Relaxed surfaces of NbPO5 (Cc)

Miller indices refer to the conventional cell with roughly a = 7.4 Å, b = 7.5 Å, c = 7.5 Å, beta = 119.0°. A slab's termination, or an adsorbate's site, needn't be the most stable one. Unless it was free, the lattice is the bulk crystal's, which may come from another functional.

A (110) slab (6 Nb, 30 O and 6 P atoms), relaxed in r2SCAN with the first 24 atoms held:
42
Lattice="5.2449 0 0 -2.7121 7.0723 0 0 0 31.188" pbc="T T F"
O 2.331 3.607 12
O 1.452 5.966 11.962
O 1.214 0.49 12.248
O -0.123 4.034 12.229
P 1.265 4.563 12.568
P 1.352 0.541 13.764
O 2.726 1.094 14.126
O 1.416 4.648 14.083
O -1.507 6.191 14.34
O 0.266 1.455 14.358
O 3.701 3.473 15.227
Nb 2.758 4.939 15.544
Nb 3.993 1.357 15.658
O 1.556 6.707 15.97
O 1.544 3.99 16.819
O 2.424 1.631 16.857
O -0.03 2.058 17.087
O -1.406 5.587 17.105
P 1.358 2.588 17.426
P -1.267 5.637 18.622
O 1.508 2.672 18.94
O 0.106 6.191 18.983
O -1.414 4.215 19.197
O -2.354 6.551 19.216
O 1.035 2.466 7.321
P 1.178 2.501 8.76
O 2.552 2.991 9.324
O 1 1.065 9.466
O 0.132 3.402 9.534
O -1.798 5.443 10.281
Nb 3.856 3.299 10.713
Nb -2.529 6.997 10.757
O 4.084 1.502 10.981
O 3.864 1.635 20.199
Nb 2.715 2.983 20.367
Nb 1.425 6.526 20.595
O 1.838 4.78 20.954
O 1.706 2.075 21.707
O -0.145 6.801 21.688
O 0.14 0.172 21.878
P 1.521 0.655 22.435
O 1.656 0.708 23.874

A (010) slab (6 Nb, 30 O and 6 P atoms), relaxed in r2SCAN:
42
Lattice="7.4825 0 0 3.6803 6.5511 0 0 0 25.78" pbc="T T F"
O 5.854 4.182 6.696
O 3.854 2.132 7.332
O 1.605 0.915 7.495
Nb 4.656 3.811 7.818
P 2.721 1.462 8.249
O 4.071 5.312 9.036
O 3.518 0.444 9.136
O 2.381 2.683 9.205
O 5.455 3.465 9.587
P 4.71 4.667 10.308
O 8.422 4.775 10.488
Nb 7.604 6.291 10.923
O 5.708 5.546 11.017
O 5.532 0.893 11.062
O 7.683 2.119 11.09
Nb 1.999 2.967 11.146
O 3.633 4.185 11.255
O 2.875 1.502 11.614
P 6.59 1.514 11.973
O 7.201 0.393 12.829
O 5.973 2.594 12.869
O 7.813 5.869 12.911
O 9.041 3.669 12.951
P 8.43 4.789 13.807
O 4.715 4.778 14.166
O 1.793 0.91 14.525
Nb 3.839 6.243 14.634
O 7.373 4.168 14.718
O 9.524 5.394 14.69
O 3.868 2.27 14.763
Nb 5.764 3.016 14.857
O 6.582 1.499 15.292
P 2.869 1.391 15.472
O 3.615 0.19 16.193
O 5.358 3.72 16.644
O 4.221 5.958 16.574
O 2.231 2.036 16.744
P 4.562 4.738 17.531
Nb 2.816 0.535 17.962
O 3.445 4.19 18.285
O 5.694 5.407 18.448
O 4.014 0.906 19.084

A (20-3) slab (10 Nb, 50 O and 10 P atoms), relaxed in r2SCAN with the first 35 atoms held:
70
Lattice="7.3517 0 0 -3.6759 9.8993 0 0 0 29.63" pbc="T T F"
Nb 0.086 5.576 11.902
O -0.014 7.572 12.079
O 1.771 2.186 12.337
O -1.862 5.472 12.342
P -0.905 8.783 12.324
O 3.114 8.785 12.337
O 3.643 0.115 12.544
Nb 3.59 2.029 13.14
O 3.69 4.025 13.317
O 5.538 1.924 13.58
O 0.562 5.238 13.575
P 4.581 5.236 13.562
O -1.771 8.538 13.575
O 3.708 6.467 13.782
Nb 3.762 8.381 14.378
O -0.014 0.477 14.555
O 3.114 1.691 14.812
P 6.446 1.689 14.8
O 5.447 4.991 14.813
O 1.814 8.276 14.818
O -0.032 2.919 15.02
Nb -0.086 4.834 15.616
O 0.014 6.83 15.793
P 0.905 8.041 16.038
O 5.581 1.444 16.051
O 1.862 4.729 16.055
O 4.238 8.043 16.05
O 0.032 9.272 16.258
Nb 3.762 1.287 16.854
O 3.662 3.282 17.031
O 1.814 1.182 17.293
O -0.562 4.496 17.288
P 2.771 4.494 17.276
O 1.771 7.796 17.289
O 3.643 5.724 17.496
O 5.352 0.152 7.167
O 1.743 6.124 8.444
P 5.057 0.686 8.481
O 5.531 2.217 8.755
O 3.568 0.985 8.915
Nb 3.902 2.88 9.583
O 3.674 4.841 9.552
P 2.609 6.012 9.607
O 2.002 9.705 9.666
O 1.92 2.786 9.893
O 3.466 7.286 9.971
O 0.169 1.211 10.73
Nb 3.548 9.105 10.673
P 0.966 2.458 11.039
O 1.762 5.759 10.95
O -1.825 8.975 11.098
O 4.347 2.554 11.25
O 0.028 3.667 11.265
Nb 3.55 7.626 18.241
O 3.605 9.687 18.252
P 0.787 1.005 18.458
O 4.252 0.836 18.576
O -0.072 2.25 18.564
O 2.026 4.194 18.598
O -1.902 7.671 18.857
Nb 0.23 4.139 19.317
O -0.212 6 19.491
O 2.786 7.338 19.721
O 1.636 0.856 19.768
P -1.217 7.025 20.121
Nb 3.399 0.165 20.212
O -0.27 8.205 20.635
O 0.255 3.626 20.923
O -2.092 6.465 21.138
O 4.026 1.01 21.523

A (22-1) slab (8 Nb, 40 O and 8 P atoms), relaxed in r2SCAN with the first 20 atoms held:
56
Lattice="5.2449 0 0 -0.0869 13.1024 0 0 0 28.0529" pbc="T T F"
O 3.701 4.889 11.673
O 1.205 0.516 12.464
O 3.839 7.548 12.634
O 4.041 12.09 12.797
Nb 3.993 3.083 12.858
O 1.544 5.959 12.96
O 4.268 1.6 13.786
O 2.424 3.783 13.87
O 5.214 4.264 13.925
P 1.358 4.882 14.043
P 3.978 8.158 14.024
Nb 0.139 12.903 14.046
O 0.106 8.806 14.154
O 2.891 9.227 14.237
O 1.081 11.423 14.295
O 3.831 7.05 15.086
O 1.306 0.98 15.256
O 1.508 5.522 15.419
Nb 1.374 9.618 15.48
O 4.169 12.494 15.582
O 3.694 7.704 7.379
P 3.789 8.294 8.695
O 5.118 9.004 9.087
O 2.64 9.265 9.135
O 3.68 7.125 9.868
O 1.221 1.099 9.967
O 3.913 12.229 10.244
Nb 1.213 9.474 10.44
O 1.363 7.808 11.134
P 1.337 1.614 11.317
Nb 2.878 6.437 11.404
P 3.848 11.364 11.411
O 4.996 10.257 11.462
O 2.508 10.523 11.528
O 2.696 2.322 11.659
O 0.277 2.723 11.719
P 1.542 1.732 16.543
O 1.86 8.191 16.543
O 4.997 10.24 16.452
Nb 2.671 6.37 16.578
O 2.551 10.819 16.557
P 3.966 11.387 16.606
O 2.892 2.439 16.67
O 0.406 2.739 16.824
O 3.94 5.12 17.013
O 1.512 0.681 17.734
Nb 4.146 3.38 18.004
O 4.165 11.91 18.052
O 1.71 6.043 18.2
Nb 0.069 0.191 18.93
O 2.618 3.913 19.039
O 4.326 1.774 19.072
O 0.19 4.31 19.093
P 1.549 5.016 19.414
O 0.597 12.781 20.42
O 1.678 5.607 20.728
